Relaxed structures: Fm-3m ZrO2(110) on R-3m B6As(10-11)

3 cells of ZrO2(110) on 2 of B6As(10-11), with [1-1-2] along [1-210]; the film is strained by −1.4% and −1.5% in the plane and +1.3% along its normal. The learned potential PET-MAD placed the film on the substrate, for up to three pairs of terminations. DFT then relaxed up to 6 Å on each side of the interface, with the rest of the substrate held and the rest of the film rigid, and the same atoms of each slab alone.

The interface (16 As, 96 B, 66 O and 33 Zr atoms), relaxed in r2SCAN+rVV10:
211
Lattice="-3.5378 5.0061 0 -7.0838 -5.0061 0 0 0 53.76" pbc="T T F"
As -6.36 -0.746 7.178
As -4.587 4.26 7.178
B -7.251 2.381 8.041
B -1.94 2.381 8.041
B -8.611 1.417 8.125
B -3.3 1.417 8.125
B -5.266 -1.924 8.456
B -7.105 0.684 8.457
B -1.794 0.684 8.457
B -3.493 3.082 8.456
B -7.905 -3.062 9.325
B -9.067 -1.422 9.325
B -3.756 -1.422 9.325
B -6.132 1.944 9.325
B -6.189 -3.205 9.409
B -8.625 0.242 9.411
B -3.314 0.242 9.411
B -4.416 1.801 9.409
B -5.207 -1.964 10.224
B -7.126 0.757 10.224
B -1.815 0.757 10.224
B -3.434 3.042 10.224
B -3.649 -2.576 10.685
B -1.876 2.43 10.685
B -5.094 -3.599 10.909
B -3.321 1.407 10.909
As -6.187 -0.618 11.311
As -0.876 -0.618 11.311
As -7.966 -1.876 12.268
As -2.655 -1.876 12.268
B -5.508 -3.893 12.629
B -3.735 1.113 12.629
B -6.973 -4.928 12.882
B -5.2 0.078 12.882
B -7.01 -3.26 13.34
B -8.951 -0.513 13.34
B -3.641 -0.513 13.34
B -5.237 1.746 13.34
B -5.508 -2.73 14.13
B -7.95 0.725 14.13
B -2.639 0.725 14.13
B -3.735 2.276 14.13
B -5.105 -1.017 14.279
B -6.201 0.533 14.279
B -0.89 0.533 14.279
B -3.332 3.989 14.279
B -6.973 -3.234 15.069
B -8.914 -0.487 15.069
B -3.604 -0.487 15.069
B -5.2 1.772 15.069
B -5.414 -3.826 15.527
B -3.641 1.18 15.527
B -6.878 -4.861 15.78
B -5.105 0.145 15.78
As -7.958 -1.871 16.141
As -2.648 -1.871 16.141
As -4.428 -3.129 17.115
As -2.655 1.877 17.115
B -5.508 -0.14 17.476
B -0.198 -0.14 17.476
B -6.973 -1.175 17.729
B -1.662 -1.175 17.729
B -5.414 -1.766 18.187
B -7.01 0.493 18.187
B -1.699 0.493 18.187
B -3.641 3.24 18.187
B -7.281 -3.983 18.977
B -9.723 -0.528 18.977
B -4.412 -0.528 18.977
B -5.508 1.023 18.977
B -6.878 -2.27 19.126
B -7.974 -0.719 19.126
B -2.663 -0.719 19.126
B -5.105 2.736 19.126
B -5.377 -1.74 19.916
B -6.973 0.519 19.916
B -1.662 0.519 19.916
B -3.604 3.266 19.916
B -5.414 -0.073 20.374
B -0.103 -0.073 20.374
B -6.878 -1.108 20.627
B -1.567 -1.108 20.627
As -2.642 1.888 20.943
As -4.423 -3.126 21.009
As -9.714 0.633 21.971
As -4.442 0.619 21.957
B -2.056 -1.45 22.255
B -8.672 -2.376 22.445
B -7.237 -1.369 22.412
B -3.502 -2.474 22.662
B -3.525 -0.781 23.034
B -5.454 1.951 23.038
B -7.155 -3.008 23.054
B -8.749 -0.739 23.075
B -1.964 -0.251 23.606
B -4.431 3.247 23.609
B -1.601 1.419 23.674
B -2.727 3.019 23.686
B -4.426 -1.921 24.132
B -6.262 -1.839 24.137
B -7.341 -0.297 24.149
B -6.823 1.478 24.144
B -7.398 -3.193 24.795
B -8.965 -0.937 24.822
B -3.29 -0.584 24.758
B -5.194 2.113 24.76
B -1.663 -1.171 25.082
B -1.983 2.326 25.119
B -3.173 -2.215 25.465
B -7.585 -1.651 25.624
As -10.503 0.036 25.732
As -3.727 1.134 25.778
O -3.603 -2.419 26.762
O -6.384 -4.334 27.396
Zr -7.836 -2.846 27.924
Zr -7.955 1.675 28.218
O -2.636 3.035 28.232
O -6.02 -2.013 28.414
O -2.348 0.391 28.403
O -6.008 0.766 28.426
Zr -4.05 1.444 28.429
O -3.904 -2.233 29.91
Zr -6.182 -0.682 29.946
O -8.068 0.315 29.868
O -7.868 -2.166 30.023
O -4.452 2.796 29.995
Zr -9.676 -0.968 30.067
Zr -2.415 -0.696 30.199
O -4.262 0.273 30.2
O -0.581 0.337 30.224
Zr -7.715 -3.29 31.848
O -5.987 -1.896 31.785
O -6.13 0.575 31.824
O -2.473 0.578 31.899
Zr -4.325 1.726 31.928
Zr -7.816 1.801 31.875
O -2.58 3.053 31.859
O -9.503 0.578 31.989
O -6.011 3.085 31.984
O -7.804 -2.019 33.712
O -4.263 -2.019 33.712
Zr -9.574 -0.759 33.712
Zr -6.033 -0.759 33.712
Zr -2.493 -0.759 33.712
O -7.803 0.502 33.712
O -4.263 0.502 33.712
O -0.722 0.502 33.712
O -4.261 2.987 33.712
Zr -7.805 -3.262 35.532
O -6.034 -2.001 35.532
O -9.573 0.484 35.532
O -6.032 0.484 35.532
O -2.492 0.484 35.532
Zr -7.802 1.744 35.532
Zr -4.262 1.744 35.532
O -6.031 3.005 35.532
O -2.491 3.005 35.532
O -7.804 -2.019 37.352
O -4.263 -2.019 37.352
Zr -9.574 -0.759 37.352
Zr -6.033 -0.759 37.352
Zr -2.493 -0.759 37.352
O -7.803 0.502 37.352
O -4.263 0.502 37.352
O -0.722 0.502 37.352
O -4.261 2.987 37.352
Zr -7.805 -3.262 39.172
O -6.034 -2.001 39.172
O -9.573 0.484 39.172
O -6.032 0.484 39.172
O -2.492 0.484 39.172
Zr -7.802 1.744 39.172
Zr -4.262 1.744 39.172
O -6.031 3.005 39.172
O -2.491 3.005 39.172
O -7.804 -2.019 40.991
O -4.263 -2.019 40.991
Zr -9.574 -0.759 40.991
Zr -6.033 -0.759 40.991
Zr -2.493 -0.759 40.991
O -7.803 0.502 40.991
O -4.263 0.502 40.991
O -0.722 0.502 40.991
O -4.261 2.987 40.991
Zr -7.805 -3.262 42.732
Zr -7.802 1.744 42.732
Zr -4.262 1.744 42.732
O -6.034 -2.002 42.801
O -9.572 0.489 42.802
O -6.032 0.489 42.802
O -2.491 0.489 42.802
O -6.031 3.004 42.801
O -2.49 3.004 42.801
O -7.803 -2.017 44.613
O -4.263 -2.017 44.613
O -7.802 0.49 44.613
O -4.261 0.49 44.613
O -0.721 0.49 44.613
O -4.26 2.989 44.613
Zr -9.572 -0.761 44.789
Zr -6.032 -0.761 44.789
Zr -2.491 -0.761 44.789
Zr -7.805 -3.264 46.216
Zr -7.802 1.742 46.216
Zr -4.261 1.742 46.216
O -6.035 -2.04 46.48
O -9.574 0.528 46.48
O -6.033 0.528 46.48
O -2.493 0.528 46.48
O -6.032 2.966 46.48
O -2.492 2.966 46.48

The strained slab of Fm-3m ZrO2(110) alone (66 O and 33 Zr atoms), relaxed in r2SCAN+rVV10:
99
Lattice="-3.5378 5.0061 0 -7.0838 -5.0061 0 0 0 32" pbc="T T F"
O -9.666 0.079 6.846
O -6.127 0.078 6.844
O -2.586 0.079 6.847
O -6.127 -2.492 6.886
O -6.125 2.516 6.888
O -2.586 2.514 6.884
Zr -7.899 -3.778 7.13
Zr -7.895 1.23 7.131
Zr -4.356 1.23 7.131
Zr -9.668 -1.254 8.527
Zr -6.127 -1.254 8.528
Zr -2.587 -1.252 8.532
O -7.899 -2.564 8.734
O -4.358 -2.564 8.736
O -7.897 -0.059 8.729
O -4.358 -0.06 8.729
O -0.815 -0.06 8.729
O -4.354 2.442 8.736
O -6.129 -2.154 10.538
O -6.125 2.852 10.539
O -2.584 2.852 10.539
Zr -7.899 -3.589 10.645
O -9.667 0.335 10.605
O -6.126 0.335 10.605
O -2.586 0.334 10.602
Zr -7.897 1.416 10.645
Zr -4.356 1.417 10.645
O -7.898 -2.371 12.392
O -4.358 -2.371 12.392
Zr -9.668 -1.111 12.392
Zr -6.127 -1.111 12.392
Zr -2.587 -1.111 12.392
O -7.897 0.149 12.392
O -4.357 0.149 12.392
O -0.816 0.149 12.392
O -4.355 2.635 12.392
Zr -7.899 -3.614 14.212
O -6.128 -2.354 14.212
O -9.667 0.132 14.212
O -6.127 0.132 14.212
O -2.586 0.132 14.212
Zr -7.896 1.392 14.212
Zr -4.356 1.392 14.212
O -6.126 2.652 14.212
O -2.585 2.652 14.212
O -7.898 -2.371 16.032
O -4.358 -2.371 16.032
Zr -9.668 -1.111 16.032
Zr -6.127 -1.111 16.032
Zr -2.587 -1.111 16.032
O -7.897 0.149 16.032
O -4.357 0.149 16.032
O -0.816 0.149 16.032
O -4.355 2.635 16.032
Zr -7.899 -3.614 17.851
O -6.128 -2.354 17.851
O -9.667 0.132 17.851
O -6.127 0.132 17.851
O -2.586 0.132 17.851
Zr -7.896 1.392 17.851
Zr -4.356 1.392 17.851
O -6.126 2.652 17.851
O -2.585 2.652 17.851
O -7.898 -2.371 19.671
O -4.358 -2.371 19.671
Zr -9.668 -1.111 19.671
Zr -6.127 -1.111 19.671
Zr -2.587 -1.111 19.671
O -7.897 0.149 19.671
O -4.357 0.149 19.671
O -0.816 0.149 19.671
O -4.355 2.635 19.671
Zr -7.899 -3.615 21.412
Zr -7.896 1.391 21.412
Zr -4.356 1.391 21.412
O -6.128 -2.354 21.481
O -9.666 0.137 21.481
O -6.126 0.137 21.481
O -2.585 0.137 21.481
O -6.125 2.652 21.481
O -2.584 2.652 21.481
O -7.897 -2.37 23.293
O -4.357 -2.37 23.293
O -7.896 0.138 23.293
O -4.356 0.138 23.293
O -0.815 0.138 23.293
O -4.354 2.636 23.293
Zr -9.666 -1.113 23.469
Zr -6.126 -1.113 23.469
Zr -2.585 -1.113 23.469
Zr -7.899 -3.616 24.896
Zr -7.896 1.39 24.896
Zr -4.356 1.39 24.896
O -6.129 -2.393 25.16
O -9.668 0.176 25.16
O -6.128 0.176 25.16
O -2.587 0.176 25.16
O -6.126 2.614 25.16
O -2.586 2.614 25.16
